Relaxed structures from a DFT study of SiMe3(OMe) adsorbed on Ru(0001), with a quarter layer of O in hcp hollows (2×2)

They can include metastable forms and reference structures, such as a clean host or a free molecule. Learned potentials proposed many of the starting structures, and made any amorphous part.

A slab (C4H12O5Ru64Si), relaxed in r2SCAN+rVV10 with the first 32 atoms held:
86
Lattice="10.788 0 0 -5.394 9.3427 0 0 0 28" pbc="T T F"
Ru 0 1.557 5
Ru 2.697 1.557 5
Ru 5.394 1.557 5
Ru 8.091 1.557 5
Ru -1.349 3.893 5
Ru 1.349 3.893 5
Ru 4.045 3.893 5
Ru 6.743 3.893 5
Ru -2.697 6.229 5
Ru 0 6.229 5
Ru 2.697 6.229 5
Ru 5.394 6.229 5
Ru -4.045 8.564 5
Ru -1.349 8.564 5
Ru 1.349 8.564 5
Ru 4.045 8.564 5
Ru 1.349 0.779 7.126
Ru 4.045 0.779 7.126
Ru 6.743 0.779 7.126
Ru 9.44 0.779 7.126
Ru 0 3.114 7.126
Ru 2.697 3.114 7.126
Ru 5.394 3.114 7.126
Ru 8.091 3.114 7.126
Ru -1.349 5.45 7.126
Ru 1.349 5.45 7.126
Ru 4.045 5.45 7.126
Ru 6.743 5.45 7.126
Ru -2.697 7.786 7.126
Ru 0 7.786 7.126
Ru 2.697 7.786 7.126
Ru 5.394 7.786 7.126
Ru 0.007 1.561 9.229
Ru 5.401 1.554 9.213
Ru -2.687 6.223 9.217
Ru 2.7 6.223 9.216
Ru 2.703 1.53 9.272
Ru 8.095 1.531 9.275
Ru -1.319 3.898 9.283
Ru 1.32 3.902 9.274
Ru 4.073 3.903 9.275
Ru 6.719 3.907 9.273
Ru 0.003 6.198 9.258
Ru 5.398 6.196 9.268
Ru -4.015 8.572 9.264
Ru -1.374 8.58 9.263
Ru 1.377 8.576 9.267
Ru 4.018 8.575 9.261
Ru 9.362 0.706 11.34
Ru 2.7 3.115 11.27
Ru 8.085 3.116 11.303
Ru -1.258 5.428 11.343
Ru 1.279 5.43 11.337
Ru -0.002 7.789 11.256
Ru 5.393 7.786 11.259
Ru 1.441 0.713 11.351
Ru 3.974 0.737 11.362
Ru 6.817 0.721 11.355
Ru 0.012 3.215 11.43
Ru 5.387 3.203 11.359
Ru 4.131 5.402 11.363
Ru 6.66 5.418 11.354
Ru -2.694 7.874 11.362
Ru 2.694 7.872 11.362
O 0.002 1.473 12.473
O 5.406 1.558 12.503
O -2.691 6.223 12.501
O 2.706 6.225 12.505
H 8.31 2.405 13.247
H 7.991 4.2 13.591
H 2.141 4.348 13.928
C 8.187 3.211 14.015
O 0.177 3.732 13.969
H 1.904 2.584 14.146
C 1.531 3.581 14.408
H 7.301 2.916 14.582
H 10.252 0.842 14.938
Si -1.037 3.252 15.028
H 1.613 3.714 15.492
C -0.657 1.576 15.737
H -1.408 5.521 15.91
H 0.255 1.577 16.338
H 9.314 1.245 16.382
C -1.185 4.549 16.355
H -0.266 4.647 16.938
H -1.99 4.303 17.052

A slab (C4H12O5Ru64Si), relaxed in r2SCAN+rVV10 with the first 32 atoms held:
86
Lattice="10.788 0 0 -5.394 9.3427 0 0 0 28" pbc="T T F"
Ru 0 1.557 5
Ru 2.697 1.557 5
Ru 5.394 1.557 5
Ru 8.091 1.557 5
Ru -1.349 3.893 5
Ru 1.349 3.893 5
Ru 4.045 3.893 5
Ru 6.743 3.893 5
Ru -2.697 6.229 5
Ru 0 6.229 5
Ru 2.697 6.229 5
Ru 5.394 6.229 5
Ru -4.045 8.564 5
Ru -1.349 8.564 5
Ru 1.349 8.564 5
Ru 4.045 8.564 5
Ru 1.349 0.779 7.126
Ru 4.045 0.779 7.126
Ru 6.743 0.779 7.126
Ru 9.44 0.779 7.126
Ru 0 3.114 7.126
Ru 2.697 3.114 7.126
Ru 5.394 3.114 7.126
Ru 8.091 3.114 7.126
Ru -1.349 5.45 7.126
Ru 1.349 5.45 7.126
Ru 4.045 5.45 7.126
Ru 6.743 5.45 7.126
Ru -2.697 7.786 7.126
Ru 0 7.786 7.126
Ru 2.697 7.786 7.126
Ru 5.394 7.786 7.126
Ru 0.007 1.554 9.213
Ru 5.4 1.562 9.23
Ru -2.694 6.223 9.216
Ru 2.707 6.222 9.217
Ru 2.701 1.529 9.271
Ru 8.098 1.531 9.276
Ru -1.323 3.902 9.276
Ru 1.323 3.907 9.273
Ru 4.077 3.897 9.277
Ru 6.714 3.902 9.28
Ru 0.006 6.196 9.269
Ru 5.402 6.198 9.257
Ru -4.016 8.577 9.266
Ru -1.376 8.576 9.261
Ru 1.38 8.569 9.263
Ru 4.019 8.58 9.263
Ru 3.962 0.715 11.349
Ru 6.831 0.699 11.341
Ru 2.691 3.116 11.272
Ru 8.092 3.117 11.303
Ru 4.126 5.428 11.336
Ru 6.663 5.434 11.338
Ru -0.002 7.785 11.258
Ru 5.394 7.79 11.255
Ru 1.428 0.732 11.363
Ru 9.373 0.726 11.355
Ru 0.006 3.203 11.36
Ru 5.379 3.213 11.434
Ru -1.258 5.412 11.356
Ru 1.271 5.407 11.363
Ru -2.701 7.874 11.363
Ru 2.7 7.87 11.362
O 5.408 1.463 12.472
O 0.001 1.559 12.504
O -2.691 6.224 12.503
O 2.704 6.221 12.504
H 7.833 2.418 13.273
H 8.152 4.213 13.587
H 3.095 3.986 13.666
O 5.118 3.704 13.913
C 7.93 3.237 14.028
H 3.562 2.364 14.271
C 3.776 3.435 14.327
H 8.793 2.952 14.635
H 5.857 0.899 15.038
Si 6.344 3.314 15.005
H 3.599 3.794 15.346
H 6.655 5.639 15.748
C 5.984 1.672 15.8
C 6.441 4.692 16.251
H 6.817 1.379 16.444
H 5.084 1.695 16.419
H 5.509 4.807 16.807
H 7.237 4.508 16.976

A slab (C4H12O5Ru64Si), relaxed in r2SCAN+rVV10 with the first 32 atoms held:
86
Lattice="10.788 0 0 -5.394 9.3427 0 0 0 28" pbc="T T F"
Ru 0 1.557 5
Ru 2.697 1.557 5
Ru 5.394 1.557 5
Ru 8.091 1.557 5
Ru -1.349 3.893 5
Ru 1.349 3.893 5
Ru 4.045 3.893 5
Ru 6.743 3.893 5
Ru -2.697 6.229 5
Ru 0 6.229 5
Ru 2.697 6.229 5
Ru 5.394 6.229 5
Ru -4.045 8.564 5
Ru -1.349 8.564 5
Ru 1.349 8.564 5
Ru 4.045 8.564 5
Ru 1.349 0.779 7.126
Ru 4.045 0.779 7.126
Ru 6.743 0.779 7.126
Ru 9.44 0.779 7.126
Ru 0 3.114 7.126
Ru 2.697 3.114 7.126
Ru 5.394 3.114 7.126
Ru 8.091 3.114 7.126
Ru -1.349 5.45 7.126
Ru 1.349 5.45 7.126
Ru 4.045 5.45 7.126
Ru 6.743 5.45 7.126
Ru -2.697 7.786 7.126
Ru 0 7.786 7.126
Ru 2.697 7.786 7.126
Ru 5.394 7.786 7.126
Ru 0.015 1.549 9.232
Ru 5.395 1.552 9.216
Ru -2.691 6.231 9.215
Ru 2.705 6.224 9.213
Ru 2.695 1.526 9.275
Ru 8.09 1.528 9.262
Ru -1.322 3.907 9.263
Ru 1.325 3.908 9.269
Ru 4.074 3.904 9.278
Ru 6.714 3.909 9.267
Ru 0.006 6.196 9.265
Ru 5.399 6.201 9.28
Ru -4.02 8.581 9.282
Ru -1.375 8.577 9.252
Ru 1.379 8.575 9.265
Ru 4.022 8.576 9.271
Ru 3.999 0.724 11.333
Ru 9.337 0.745 11.338
Ru 2.7 3.116 11.275
Ru 8.089 3.116 11.258
Ru -0.015 3.218 11.348
Ru 0.003 7.782 11.255
Ru 5.394 7.785 11.302
Ru -2.668 7.861 11.335
Ru 1.447 0.737 11.435
Ru 6.823 0.729 11.361
Ru 5.397 3.203 11.364
Ru -1.264 5.406 11.363
Ru 1.275 5.411 11.361
Ru 4.128 5.396 11.364
Ru 6.674 5.396 11.357
Ru 2.688 7.87 11.355
O -0.077 1.593 12.471
O 5.399 1.556 12.507
O -2.694 6.226 12.506
O 2.711 6.226 12.505
H 6.063 7.336 13.31
H 2.286 2.788 13.594
H 4.791 8.619 13.622
O 2.025 0.758 13.863
C 5.553 7.968 14.068
H 3.715 1.911 14.226
C 2.628 1.982 14.272
H 5.03 7.26 14.717
H -2.108 7.387 14.738
Si -3.962 8.986 14.975
H 2.307 2.268 15.277
C -2.548 7.941 15.571
H -0.118 1.287 15.977
H -1.767 8.555 16.025
H -2.879 7.215 16.318
C 0.593 0.554 16.367
H 1.291 1.07 17.029
H 5.427 9.186 16.98

A slab (C4H12O5Ru64Si), relaxed in r2SCAN+rVV10 with the first 32 atoms held:
86
Lattice="10.788 0 0 -5.394 9.3427 0 0 0 28" pbc="T T F"
Ru 0 1.557 5
Ru 2.697 1.557 5
Ru 5.394 1.557 5
Ru 8.091 1.557 5
Ru -1.349 3.893 5
Ru 1.349 3.893 5
Ru 4.045 3.893 5
Ru 6.743 3.893 5
Ru -2.697 6.229 5
Ru 0 6.229 5
Ru 2.697 6.229 5
Ru 5.394 6.229 5
Ru -4.045 8.564 5
Ru -1.349 8.564 5
Ru 1.349 8.564 5
Ru 4.045 8.564 5
Ru 1.349 0.779 7.126
Ru 4.045 0.779 7.126
Ru 6.743 0.779 7.126
Ru 9.44 0.779 7.126
Ru 0 3.114 7.126
Ru 2.697 3.114 7.126
Ru 5.394 3.114 7.126
Ru 8.091 3.114 7.126
Ru -1.349 5.45 7.126
Ru 1.349 5.45 7.126
Ru 4.045 5.45 7.126
Ru 6.743 5.45 7.126
Ru -2.697 7.786 7.126
Ru 0 7.786 7.126
Ru 2.697 7.786 7.126
Ru 5.394 7.786 7.126
Ru 0.006 1.553 9.213
Ru 5.401 1.558 9.217
Ru -2.698 6.221 9.231
Ru 2.707 6.223 9.216
Ru 2.7 1.526 9.266
Ru 8.097 1.528 9.276
Ru -1.321 3.901 9.273
Ru 1.321 3.908 9.263
Ru 4.073 3.905 9.255
Ru 6.719 3.914 9.271
Ru 0.01 6.199 9.263
Ru 5.406 6.201 9.282
Ru -4.021 8.575 9.274
Ru -1.371 8.583 9.26
Ru 1.38 8.578 9.27
Ru 4.023 8.578 9.277
Ru 2.693 3.115 11.255
Ru 8.088 3.111 11.275
Ru 5.371 3.182 11.333
Ru -1.242 5.406 11.349
Ru 4.106 5.384 11.335
Ru 0 7.787 11.259
Ru 5.391 7.787 11.302
Ru -2.675 7.892 11.338
Ru 1.433 0.741 11.357
Ru 3.969 0.739 11.362
Ru 6.826 0.728 11.364
Ru 9.361 0.74 11.361
Ru 0.002 3.197 11.362
Ru 1.275 5.404 11.362
Ru 6.663 5.391 11.433
Ru 2.686 7.872 11.357
O 0.004 1.547 12.506
O 5.402 1.553 12.506
O 2.706 6.226 12.505
O -2.614 6.277 12.469
H 4.676 7.431 13.32
H 8.021 3.629 13.581
H -4.367 7.885 13.643
O 6.398 4.872 13.865
C 5.474 7.549 14.084
H 6.554 2.832 14.233
C 7.16 3.739 14.269
H 3.407 5.116 14.715
H 5.12 8.351 14.737
Si 5.713 5.93 14.979
H 7.581 3.877 15.268
C 4.099 5.218 15.555
H 4.239 4.231 16.004
H -2.889 6.449 16.011
H 3.626 5.86 16.302
C 6.907 6.19 16.387
H 7.001 5.32 17.039
H 6.56 7.022 17.006

A slab (C4H12O5Ru64Si), relaxed in rev-vdW-DF2 with the first 32 atoms held:
86
Lattice="10.8452 0 0 -5.4226 9.3922 0 0 0 28.1484" pbc="T T F"
Ru 0 1.565 5.027
Ru 2.711 1.565 5.027
Ru 5.423 1.565 5.027
Ru 8.134 1.565 5.027
Ru -1.356 3.914 5.027
Ru 1.356 3.914 5.027
Ru 4.066 3.914 5.027
Ru 6.779 3.914 5.027
Ru -2.711 6.262 5.027
Ru 0 6.262 5.027
Ru 2.711 6.262 5.027
Ru 5.423 6.262 5.027
Ru -4.066 8.609 5.027
Ru -1.356 8.609 5.027
Ru 1.356 8.609 5.027
Ru 4.066 8.609 5.027
Ru 1.356 0.783 7.164
Ru 4.066 0.783 7.164
Ru 6.779 0.783 7.164
Ru 9.49 0.783 7.164
Ru 0 3.131 7.164
Ru 2.711 3.131 7.164
Ru 5.423 3.131 7.164
Ru 8.134 3.131 7.164
Ru -1.356 5.479 7.164
Ru 1.356 5.479 7.164
Ru 4.066 5.479 7.164
Ru 6.779 5.479 7.164
Ru -2.711 7.827 7.164
Ru 0 7.827 7.164
Ru 2.711 7.827 7.164
Ru 5.423 7.827 7.164
Ru 2.716 1.539 9.318
Ru 8.138 1.54 9.323
Ru 0.007 1.567 9.273
Ru 5.429 1.562 9.265
Ru -1.329 3.922 9.326
Ru 1.329 3.923 9.319
Ru 4.092 3.924 9.32
Ru 6.755 3.927 9.319
Ru 0.003 6.234 9.312
Ru 5.426 6.233 9.316
Ru -2.704 6.257 9.267
Ru 2.716 6.257 9.266
Ru -4.039 8.618 9.314
Ru -1.379 8.623 9.312
Ru 1.382 8.621 9.317
Ru 4.042 8.622 9.312
Ru 2.712 3.131 11.329
Ru -0.001 7.829 11.323
Ru 5.422 7.828 11.324
Ru 1.445 0.727 11.417
Ru 3.995 0.742 11.422
Ru 6.853 0.725 11.416
Ru 9.419 0.72 11.406
Ru 8.129 3.132 11.364
Ru 0.01 3.225 11.447
Ru 5.413 3.216 11.417
Ru -1.265 5.449 11.411
Ru 1.284 5.447 11.408
Ru 4.149 5.431 11.423
Ru 6.697 5.449 11.412
Ru -2.711 7.913 11.422
Ru 2.709 7.91 11.423
O 0.007 1.524 12.547
O 5.435 1.564 12.567
O -2.705 6.255 12.564
O 2.718 6.256 12.569
H 8.407 2.484 13.308
H 7.989 4.245 13.77
C 8.15 3.217 14.128
H 1.95 4.572 14.306
O 0.025 3.837 14.361
H 1.828 2.795 14.549
H 7.214 2.848 14.572
C 1.381 3.773 14.805
H 10.254 0.813 14.984
Si -1.216 3.195 15.287
C -0.813 1.457 15.848
H 1.462 3.924 15.896
H 9.181 1.02 16.393
H -1.791 5.339 16.399
H 0.056 1.437 16.522
C -1.547 4.324 16.745
H 8.452 3.954 17.345
H -0.674 4.392 17.412

A slab (C4H12O5Ru64Si), relaxed in vdW-DF2 with the first 32 atoms held:
86
Lattice="11.1785 0 0 -5.5893 9.6809 0 0 0 29.0136" pbc="T T F"
Ru 0 1.613 5.181
Ru 2.795 1.613 5.181
Ru 5.589 1.613 5.181
Ru 8.384 1.613 5.181
Ru -1.398 4.034 5.181
Ru 1.398 4.034 5.181
Ru 4.191 4.034 5.181
Ru 6.987 4.034 5.181
Ru -2.795 6.455 5.181
Ru 0 6.455 5.181
Ru 2.795 6.455 5.181
Ru 5.589 6.455 5.181
Ru -4.191 8.874 5.181
Ru -1.398 8.874 5.181
Ru 1.398 8.874 5.181
Ru 4.191 8.874 5.181
Ru 1.398 0.807 7.384
Ru 4.191 0.807 7.384
Ru 6.987 0.807 7.384
Ru 9.782 0.807 7.384
Ru 0 3.227 7.384
Ru 2.795 3.227 7.384
Ru 5.589 3.227 7.384
Ru 8.384 3.227 7.384
Ru -1.398 5.647 7.384
Ru 1.398 5.647 7.384
Ru 4.191 5.647 7.384
Ru 6.987 5.647 7.384
Ru -2.795 8.068 7.384
Ru 0 8.068 7.384
Ru 2.795 8.068 7.384
Ru 5.589 8.068 7.384
Ru 0.006 1.613 9.547
Ru 5.595 1.61 9.543
Ru -2.788 6.45 9.544
Ru 2.8 6.45 9.543
Ru 2.8 1.58 9.609
Ru 8.388 1.581 9.612
Ru -1.365 4.045 9.613
Ru 1.366 4.048 9.604
Ru 4.224 4.047 9.61
Ru 6.957 4.051 9.608
Ru 0.003 6.421 9.604
Ru 5.593 6.419 9.608
Ru -4.16 8.886 9.607
Ru -1.427 8.891 9.604
Ru 1.429 8.888 9.609
Ru 4.162 8.89 9.603
Ru 2.794 3.227 11.667
Ru 8.381 3.228 11.682
Ru -0.001 8.07 11.666
Ru 5.588 8.068 11.667
Ru 1.498 0.745 11.776
Ru 7.081 0.746 11.778
Ru 9.693 0.745 11.768
Ru 4.105 0.757 11.779
Ru 0.006 3.337 11.79
Ru 5.584 3.329 11.777
Ru -1.295 5.601 11.772
Ru 1.311 5.604 11.767
Ru 4.289 5.591 11.78
Ru 6.894 5.602 11.774
Ru -2.795 8.168 11.78
Ru 2.793 8.167 11.781
O 0.006 1.591 12.89
O 5.601 1.612 12.908
O -2.787 6.443 12.905
O 2.801 6.446 12.911
H 8.603 2.932 14.076
H 8.335 4.521 14.844
H 2.043 4.777 14.861
H 2.005 2.999 14.999
C 8.538 3.465 15.04
O 0.147 3.974 15.027
H 10.619 0.885 15.301
C 1.558 3.935 15.354
H 7.682 3.042 15.573
Si -1.026 3.238 15.99
C -0.631 1.411 16.255
H 1.724 4.019 16.433
H 0.319 1.278 16.784
H 9.77 0.929 16.856
H -1.35 5.188 17.52
C -1.125 4.127 17.655
H -0.187 4.051 18.212
H -1.911 3.693 18.28
